Relaxed surfaces of InTlLa2 (P4/mmm)

Miller indices refer to the conventional cell with roughly a = 4.0 Å, c = 7.9 Å. A slab's termination, or an adsorbate's site, needn't be the most stable one. Unless it was free, the lattice is the bulk crystal's, which may come from another functional.

A (110) slab (6 In, 12 La and 6 Tl atoms), relaxed in r2SCAN:
24
Lattice="5.608 0 0 0 7.9459 0 0 0 29.66" pbc="T T F"
La 2.804 1.975 7.698
La 2.804 5.971 7.698
In 0 0 7.937
Tl 0 3.973 7.896
In 2.804 0 10.449
Tl 2.804 3.973 10.467
La 0 1.976 10.76
La 0 5.969 10.76
La 2.804 1.972 13.296
La 2.804 5.974 13.296
In 0 0 13.59
Tl 0 3.973 13.6
In 2.804 0 16.07
Tl 2.804 3.973 16.06
La 0 1.972 16.364
La 0 5.974 16.364
La 2.804 1.976 18.9
La 2.804 5.969 18.9
In 0 0 19.211
Tl 0 3.973 19.193
In 2.804 0 21.723
Tl 2.804 3.973 21.764
La 0 1.975 21.962
La 0 5.971 21.962

A (001) slab (2 In, 4 La and 2 Tl atoms), relaxed in r2SCAN with the first 4 atoms held:
8
Lattice="3.9654 0 0 0 3.9654 0 0 0 29.5311" pbc="T T F"
La 1.983 1.983 11.765
Tl 0 0 13.765
La 1.983 1.983 15.766
In 0 0 17.738
La 1.983 1.983 7.914
In 0 0 9.686
La 1.983 1.983 19.712
Tl 0 0 21.57

A (212) slab (7 In, 14 La and 7 Tl atoms), relaxed in r2SCAN:
28
Lattice="8.867 0 0 1.7734 8.7015 0 0 0 25.3679" pbc="T T F"
La 4.61 3.738 7.888
La 9.976 8.162 7.852
Tl 7.144 5.83 8.065
In 1.853 1.538 8.185
Tl 3.535 6.507 9.221
In 7.093 2.155 9.269
La 6.203 8.654 9.43
La 9.703 4.359 9.455
In 3.428 2.799 10.886
Tl 8.8 7.198 10.894
La 6.068 4.94 11.216
La 0.74 0.606 11.254
La 6.173 1.492 12.679
In 8.867 3.614 12.684
La 2.694 5.737 12.689
Tl 5.32 7.965 12.684
La 8.127 6.622 14.114
La 2.799 2.288 14.152
Tl 0.067 0.03 14.474
In 5.439 4.43 14.482
La 8.031 2.87 15.913
La 4.437 7.276 15.938
Tl 5.332 0.722 16.147
In 1.774 5.073 16.099
In 7.014 5.69 17.182
Tl 1.723 1.399 17.302
La 4.257 3.49 17.48
La 9.531 7.768 17.516

A (114) slab (7 In, 14 La and 7 Tl atoms), relaxed in r2SCAN:
28
Lattice="5.608 0 0 0 13.7454 0 0 0 25.3887" pbc="T T F"
La 0 5.965 7.891
La 0 12.85 7.851
Tl 0 2.386 8.099
In 0 9.241 8.139
Tl 2.804 13.723 9.209
In 2.804 6.858 9.285
La 2.804 3.404 9.447
La 2.804 10.279 9.447
In 0 4.475 10.919
Tl 0 11.344 10.88
La 0 0.979 11.231
La 0 7.832 11.243
In 2.804 2.305 12.694
La 2.804 5.721 12.687
Tl 2.804 9.178 12.694
La 2.804 12.635 12.702
La 0 10.524 14.146
La 0 3.631 14.157
In 0 0.136 14.47
Tl 0 7.012 14.509
La 2.804 1.206 15.942
La 2.804 8.077 15.942
In 2.804 11.498 16.104
Tl 2.804 4.633 16.179
Tl 0 2.224 17.29
In 0 9.115 17.25
La 0 5.506 17.538
La 0 12.391 17.498

A (111) slab (12 In, 24 La and 12 Tl atoms), relaxed in r2SCAN:
48
Lattice="8.8804 0 0 -3.5414 10.6422 0 0 0 31.5051" pbc="T T F"
Tl 3.784 1.296 8.192
La 4.452 4.458 8.745
La 2.67 9.768 8.743
In 6.916 2.32 9.074
In 5.314 7.698 9.368
La 0.899 0.41 9.534
La -0.818 5.537 9.672
Tl -0.14 8.832 10.124
Tl 1.737 3.514 10.251
La 2.513 6.805 11.189
La 4.403 1.409 11.449
In 5.365 4.842 11.887
In 3.73 9.994 11.852
La 7.967 2.665 12.348
La -2.493 8.015 12.552
Tl 1.597 0.601 13.041
Tl -0.059 5.818 13.034
La 0.937 9.195 13.643
La 2.732 3.843 13.741
In 3.625 7.117 14.372
In 5.449 1.798 14.546
La 6.171 5.027 15.245
La 4.411 10.307 15.24
Tl -0.06 2.929 15.653
Tl -1.684 8.312 15.852
La 2.726 0.933 16.265
La 0.965 6.213 16.26
In 1.687 9.442 16.959
In 3.511 4.123 17.133
La 4.405 7.397 17.764
La 6.2 2.046 17.863
Tl -1.685 5.422 18.471
Tl -3.341 10.639 18.465
La 0.749 3.225 18.953
La -0.831 8.575 19.157
In 1.771 6.398 19.618
In 3.406 1.247 19.653
La 2.734 9.831 20.056
La 4.624 4.436 20.316
Tl 5.4 7.726 21.255
Tl 7.276 2.408 21.381
La -0.926 5.704 21.833
La 0.898 0.188 21.972
In 1.822 3.543 22.137
In 0.221 8.92 22.431
La 4.466 1.472 22.762
La 2.684 6.783 22.761
Tl 3.353 9.944 23.313

A (103) slab (7 In, 14 La and 7 Tl atoms), relaxed in r2SCAN with the first 12 atoms held:
28
Lattice="3.9654 0 0 0 14.3059 0 0 0 30.4952" pbc="T T F"
La 1.983 9.38 12.225
In 0 12.124 12.764
La 1.983 0.563 13.303
Tl 0 3.322 13.865
La 1.983 6.082 14.428
In 0 8.827 14.966
La 1.983 11.571 15.505
Tl 0 0.025 16.068
La 1.983 2.785 16.63
In 0 5.529 17.169
La 1.983 8.273 17.708
Tl 0 11.033 18.27
La 1.983 2.219 8.137
In 0 4.814 8.538
La 1.983 7.397 8.746
Tl 0 9.982 9.492
La 1.983 12.588 9.916
In 0 0.961 10.464
La 1.983 3.808 11.209
Tl 0 6.62 11.514
La 1.983 13.892 18.703
In 0 2.403 19.453
La 1.983 5.192 19.975
Tl 0 7.869 20.559
La 1.983 10.497 21.114
In 0 13.098 21.348
La 1.983 1.406 22.058
Tl 0 4.037 22.454

A (113) slab (14 In, 28 La and 14 Tl atoms), relaxed in r2SCAN:
56
Lattice="11.216 0 0 2.804 11.5715 0 0 0 29.1181" pbc="T T F"
In 2.793 11.492 8.176
La 2.822 8.267 8.489
La 8.417 8.391 8.621
Tl 2.806 4.835 9.125
Tl 8.414 4.906 9.068
La 2.732 1.49 9.236
La 8.476 1.544 9.246
In 5.558 9.731 9.531
In 11.29 9.76 9.48
La 11.216 6.262 10.118
La 5.614 6.202 10.183
Tl 5.59 2.743 10.426
Tl 11.225 2.861 10.598
La 8.439 10.875 11.114
La 2.794 10.88 11.382
In 2.794 7.349 11.696
In 8.427 7.454 11.696
La 8.381 4.046 12.308
La 2.832 3.977 12.353
Tl 2.894 0.609 12.547
Tl 8.336 0.666 12.561
La 5.605 8.811 13.112
La 11.225 8.828 13.121
In 5.593 5.505 13.546
In 11.228 5.498 13.459
La 11.23 2.077 14.027
La 5.596 2.085 14.054
Tl 2.804 10.223 14.559
Tl 8.412 10.223 14.559
La 2.79 6.797 15.091
La 8.424 6.79 15.065
In 8.427 3.369 15.572
In 2.792 3.377 15.66
La 2.795 0.046 15.997
La 8.415 0.063 16.006
Tl 5.684 8.208 16.557
Tl 11.126 8.265 16.571
La 5.639 4.828 16.81
La 11.188 4.897 16.765
In 5.593 1.42 17.422
In 11.226 1.525 17.422
La 2.814 9.565 17.736
La 8.385 9.57 18.004
Tl 2.795 6.013 18.52
Tl 8.43 6.132 18.693
La 8.406 2.672 18.935
La 2.804 2.612 19
In 5.534 10.685 19.638
In 11.266 10.715 19.587
La 5.544 7.33 19.872
La 11.288 7.384 19.882
Tl 11.214 4.039 19.993
Tl 5.606 3.969 20.05
La 5.603 0.483 20.498
La 11.198 0.607 20.629
In 2.815 8.953 20.942
